Relaxed structures: V5GaGe2

Films of V5GaGe2 with (101) faces were cut to different thicknesses. Each has the bulk's composition, and bare surfaces. Indices refer to the conventional cell of the ordered crystal (I4/mcm). The in-plane lattice was held at the bulk's, and all atoms relaxed.

V5GaGe2 (I4/mcm), relaxed in PBEsol:
{"group": "I4/mcm", "cell": {"a": 9.496, "c": 4.758}, "sites": [["Ga", "4a", 0, 0, 0.25], ["Ge", "8h", 0.1654, 0.3346, 0.5], ["V", "4b", 0, 0.5, 0.25], ["V", "16k", 0.0764, 0.2302, 0]]}

The (101) surface of V5GaGe2 (I4/mcm), 4.3 Å film, relaxed in r2SCAN:
16
Lattice="7.1633 0 0 -0.799 7.1186 0 0 0 16.6044" pbc="T T F"
Ge 3.265 1.34 6.905
Ga 6.67 0.433 6.965
Ge 0.343 3.931 7.111
V 5.265 5.066 7.066
V 1.259 6.262 7.289
V 2.939 3.745 7.448
V 5.381 2.592 7.745
V 1.096 1.898 8.333
V 3.67 6.649 8.271
V -0.615 5.956 8.86
V 1.828 4.802 9.156
V 3.507 2.286 9.315
V 6.664 3.482 9.539
Ge 4.423 4.616 9.493
Ga 6.059 0.996 9.64
Ge 2.301 0.089 9.699

The (101) surface of V5GaGe2 (I4/mcm), 4.3 Å film, relaxed in PBEsol:
16
Lattice="7.1236 0.0001 0 -0.7945 7.0791 0 0 0 16.6044" pbc="T T F"
Ga 6.517 0.501 6.947
Ge 3.436 1.377 6.897
V 5.028 5.081 6.949
Ge 0.326 3.981 7.093
V 1.421 6.236 7.293
V 2.93 3.76 7.428
V 5.449 2.703 7.937
V 1.129 1.918 8.259
V 3.611 6.582 8.346
V 6.415 5.797 8.667
V 1.81 4.74 9.176
V 3.318 2.264 9.311
Ge 4.414 4.519 9.511
Ge 2.098 0.044 9.708
Ga 6.141 0.92 9.657
V -0.288 3.419 9.655

The (101) surface of V5GaGe2 (I4/mcm), 6.4 Å film, relaxed in r2SCAN:
24
Lattice="7.1633 0 0 -0.799 7.1186 0 0 0 18.7315" pbc="T T F"
V 5.281 5.079 6.843
Ga 6.756 0.472 6.928
Ge 3.089 1.466 7.055
V 1.069 6.305 7.238
V 2.962 3.967 7.264
Ge 0.309 3.949 7.457
V 5.268 2.637 7.582
V 3.672 6.611 7.93
V 1.044 1.915 8.658
V -0.562 6.038 9.085
Ge 4.471 4.595 9.179
Ga 5.908 1.008 9.366
V 1.948 4.591 9.366
V 3.666 2.258 9.646
Ge 1.67 7.099 9.553
V 6.552 3.394 10.074
V 3.763 6.53 10.801
V 0.435 0.553 11.15
Ge 1.493 2.89 11.275
V 3.749 3.909 11.493
V 1.215 5.529 11.468
Ge 5.878 5.376 11.676
Ga 5.28 1.791 11.803
V 2.86 0.84 11.888

The (101) surface of V5GaGe2 (I4/mcm), 6.4 Å film, relaxed in PBEsol:
24
Lattice="7.1236 0.0001 0 -0.7945 7.0791 0 0 0 18.7315" pbc="T T F"
Ga 6.739 0.48 6.93
V 5.234 5.049 6.854
Ge 3.062 1.46 7.067
V 1.083 6.26 7.24
V 2.939 3.954 7.294
Ge 0.301 3.919 7.458
V 5.236 2.622 7.589
V 3.657 6.574 7.934
V 1.037 1.908 8.686
V -0.558 6.003 9.078
Ge 4.449 4.572 9.19
Ga 5.875 1.002 9.366
V 1.927 4.554 9.366
Ge 1.663 7.063 9.542
V 3.644 2.246 9.653
V 6.52 3.375 10.046
V 3.741 6.498 10.798
V 0.432 0.548 11.142
Ge 1.477 2.868 11.274
V 1.217 5.493 11.437
V 3.716 3.906 11.491
Ge 5.85 5.337 11.664
Ga 5.26 1.802 11.802
V 2.844 0.817 11.877

The (101) surface of V5GaGe2 (I4/mcm), 8.5 Å film, relaxed in r2SCAN:
32
Lattice="7.1633 0 0 -0.799 7.1186 0 0 0 20.8586" pbc="T T F"
Ga 6.74 0.398 6.911
Ge 3.128 1.405 6.931
V 5.378 5.049 7.016
Ge 0.375 3.881 7.34
V 3.005 3.886 7.287
V 1.081 6.304 7.375
V 5.28 2.575 7.586
V 3.636 6.605 8.013
V 1.105 1.823 8.503
V -0.578 6.001 9.114
Ge 4.419 4.595 9.284
V 1.945 4.664 9.261
Ga 5.978 0.956 9.362
V 3.66 2.204 9.423
Ge 2.395 0.014 9.837
V 6.562 3.414 9.863
Ge 1.572 2.843 11.022
V 3.77 6.562 10.996
V 0.307 0.653 11.435
Ga 5.153 1.901 11.496
V 1.223 5.312 11.598
Ge 5.912 5.381 11.575
V 3.747 3.975 11.745
V 2.862 1.034 12.356
V 6.695 3.372 12.846
V 5.851 0.283 13.272
V 2.088 3.673 13.483
Ge 2.793 6.095 13.518
V 0.163 6.09 13.571
V 4.953 4.927 13.842
Ge 0.839 1.453 13.928
Ga 4.39 2.46 13.948

The (101) surface of V5GaGe2 (I4/mcm), 8.5 Å film, relaxed in PBEsol:
32
Lattice="7.1236 0.0001 0 -0.7945 7.0791 0 0 0 20.8586" pbc="T T F"
Ga 6.713 0.406 6.917
Ge 3.083 1.392 6.965
V 5.324 5.012 7.022
V 2.985 3.872 7.323
Ge 0.361 3.843 7.354
V 1.08 6.248 7.393
V 5.234 2.562 7.585
V 3.617 6.563 8.02
V 1.087 1.82 8.549
V -0.58 5.974 9.116
V 1.925 4.631 9.271
Ge 4.394 4.569 9.298
Ga 5.935 0.954 9.361
V 3.636 2.192 9.445
Ge 2.383 0.017 9.831
V 6.528 3.396 9.879
Ge 1.562 2.825 11.028
V 3.746 6.525 10.98
V 0.309 0.649 11.413
Ga 5.134 1.888 11.497
V 1.226 5.29 11.587
Ge 5.88 5.352 11.561
V 3.731 3.947 11.742
V 2.858 1.022 12.309
V 6.658 3.358 12.839
V 5.835 0.28 13.274
V 2.071 3.673 13.466
V 0.166 6.049 13.536
Ge 2.79 6.077 13.505
V 4.95 4.909 13.837
Ge 0.863 1.45 13.893
Ga 4.356 2.436 13.942

The (101) surface of V5GaGe2 (I4/mcm), 10.6 Å film, relaxed in r2SCAN:
40
Lattice="7.1633 0 0 -0.799 7.1186 0 0 0 22.9857" pbc="T T F"
Ga 6.748 0.419 6.895
Ge 3.128 1.411 6.967
V 5.364 5.072 6.974
Ge 0.366 3.903 7.329
V 2.998 3.893 7.27
V 1.053 6.308 7.333
V 5.273 2.609 7.573
V 3.656 6.615 7.993
V 1.098 1.865 8.511
V -0.586 5.998 9.125
Ge 4.432 4.59 9.233
Ga 5.996 0.986 9.324
V 1.947 4.619 9.263
V 3.658 2.225 9.5
Ge 2.404 0.003 9.729
V 6.573 3.454 9.889
V 3.792 6.553 10.845
Ge 1.544 2.884 11.126
V 0.354 0.631 11.366
Ga 5.254 1.885 11.493
V 1.187 5.348 11.493
V 3.756 3.994 11.619
Ge 5.862 5.428 11.86
V 2.893 0.952 12.141
V 6.667 3.37 13.097
Ge 2.903 5.961 13.257
V 5.77 0.337 13.486
Ga 4.278 2.521 13.661
V 0.378 6.022 13.723
Ge 0.871 1.37 13.752
V 2.031 3.659 13.861
V 4.899 4.871 14.475
V 2.97 0.824 14.993
V 5.972 1.985 15.413
Ge -0.158 4.371 15.656
V 2.156 5.322 15.652
V -0.46 6.986 15.716
V 1.246 2.349 16.011
Ge 4.221 6.838 16.019
Ga 3.631 3.206 16.091

The (101) surface of V5GaGe2 (I4/mcm), 10.6 Å film, relaxed in PBEsol:
40
Lattice="7.1236 0.0001 0 -0.7945 7.0791 0 0 0 22.9857" pbc="T T F"
Ga 6.726 0.432 6.909
Ge 3.082 1.402 7.002
V 5.308 5.04 6.981
V 2.974 3.885 7.311
Ge 0.348 3.872 7.367
V 1.056 6.257 7.358
V 5.227 2.597 7.572
V 3.636 6.578 8.008
V 1.085 1.866 8.573
V -0.58 5.975 9.136
Ga 5.954 0.989 9.329
V 1.935 4.592 9.285
Ge 4.416 4.565 9.252
V 3.635 2.216 9.512
Ge 2.396 0.01 9.74
V 6.542 3.437 9.93
V 3.772 6.514 10.841
Ge 1.546 2.871 11.141
V 0.356 0.64 11.354
Ga 5.219 1.868 11.493
V 1.181 5.319 11.493
V 3.746 3.977 11.632
Ge 5.831 5.408 11.844
V 2.874 0.948 12.144
V 6.631 3.358 13.056
Ge 2.893 5.934 13.246
V 5.742 0.333 13.473
Ge 0.865 1.371 13.734
Ga 4.263 2.5 13.657
V 0.374 5.987 13.701
V 2.029 3.642 13.849
V 4.884 4.838 14.413
V 2.953 0.82 14.978
V 5.943 1.957 15.414
Ge -0.164 4.329 15.619
V 2.127 5.3 15.628
V -0.443 6.94 15.675
V 1.238 2.31 16.005
Ge 4.201 6.771 15.984
Ga 3.624 3.205 16.077
